Relaxed structures: YCu3Al2

In YCu3Al2, every Cu atom was replaced by Ni, Zn or Ag. Each began in the structure of YCu3Al2, and the atoms and the lattice relaxed within its symmetry.

YCu3Al2 (Cmmm), relaxed in PBEsol (VASP):
{"group": "Cmmm", "cell": {"a": 5.224, "b": 8.666, "c": 4.095}, "sites": [["Al", "4f", 0.25, 0.25, 0.5], ["Cu", "2c", 0, 0.5, 0.5], ["Cu", "4i", 0, 0.3377, 0], ["Y", "2a", 0, 0, 0]]}

YCu3Al2 (Cmmm), relaxed in BEEF-vdW (VASP):
{"group": "Cmmm", "cell": {"a": 5.269, "b": 8.859, "c": 4.163}, "sites": [["Al", "4f", 0.25, 0.25, 0.5], ["Cu", "2c", 0, 0.5, 0.5], ["Cu", "4i", 0, 0.3348, 0], ["Y", "2a", 0, 0, 0]]}

YNi3Al2 (Cmmm), relaxed in PBEsol (VASP):
{"group": "Cmmm", "cell": {"a": 5.138, "b": 8.444, "c": 4.016}, "sites": [["Al", "4f", 0.25, 0.25, 0.5], ["Ni", "2c", 0, 0.5, 0.5], ["Ni", "4i", 0, 0.3329, 0], ["Y", "2a", 0, 0, 0]]}

YNi3Al2 (Cmmm), relaxed in BEEF-vdW (VASP):
{"group": "Cmmm", "cell": {"a": 5.182, "b": 8.62, "c": 4.075}, "sites": [["Al", "4f", 0.25, 0.25, 0.5], ["Ni", "2c", 0, 0.5, 0.5], ["Ni", "4i", 0, 0.3296, 0], ["Y", "2a", 0, 0, 0]]}

YZn3Al2 (Cmmm), relaxed in PBEsol (VASP):
{"group": "Cmmm", "cell": {"a": 5.46, "b": 9.142, "c": 4.123}, "sites": [["Al", "4f", 0.25, 0.25, 0.5], ["Y", "2a", 0, 0, 0], ["Zn", "2c", 0, 0.5, 0.5], ["Zn", "4i", 0, 0.3378, 0]]}

YZn3Al2 (Cmmm), relaxed in BEEF-vdW (VASP):
{"group": "Cmmm", "cell": {"a": 5.517, "b": 9.317, "c": 4.204}, "sites": [["Al", "4f", 0.25, 0.25, 0.5], ["Y", "2a", 0, 0, 0], ["Zn", "2c", 0, 0.5, 0.5], ["Zn", "4i", 0, 0.3353, 0]]}

YAg3Al2 (Cmmm), relaxed in PBEsol (VASP):
{"group": "Cmmm", "cell": {"a": 5.335, "b": 9.406, "c": 4.433}, "sites": [["Ag", "2c", 0, 0.5, 0.5], ["Ag", "4i", 0, 0.3241, 0], ["Al", "4f", 0.25, 0.25, 0.5], ["Y", "2a", 0, 0, 0]]}

YAg3Al2 (Cmmm), relaxed in BEEF-vdW (VASP):
{"group": "Cmmm", "cell": {"a": 5.407, "b": 9.632, "c": 4.536}, "sites": [["Ag", "2c", 0, 0.5, 0.5], ["Ag", "4i", 0, 0.3233, 0], ["Al", "4f", 0.25, 0.25, 0.5], ["Y", "2a", 0, 0, 0]]}

YZn3Al2 (Cmmm), held on the lattice of YCu3Al2, relaxed in r2SCAN (VASP):
{"group": "Cmmm", "cell": {"a": 5.232, "b": 8.747, "c": 4.107}, "sites": [["Al", "4f", 0.25, 0.25, 0.5], ["Y", "2a", 0, 0, 0], ["Zn", "2c", 0, 0.5, 0.5], ["Zn", "4i", 0, 0.3372, 0]]}

YZn3Al2 (Cmmm), held on the lattice of YCu3Al2, relaxed in PBEsol (VASP):
{"group": "Cmmm", "cell": {"a": 5.224, "b": 8.666, "c": 4.095}, "sites": [["Al", "4f", 0.25, 0.25, 0.5], ["Y", "2a", 0, 0, 0], ["Zn", "2c", 0, 0.5, 0.5], ["Zn", "4i", 0, 0.3378, 0]]}

YZn3Al2 (Cmmm), held on the lattice of YCu3Al2, relaxed in BEEF-vdW (VASP):
{"group": "Cmmm", "cell": {"a": 5.269, "b": 8.859, "c": 4.163}, "sites": [["Al", "4f", 0.25, 0.25, 0.5], ["Y", "2a", 0, 0, 0], ["Zn", "2c", 0, 0.5, 0.5], ["Zn", "4i", 0, 0.3356, 0]]}
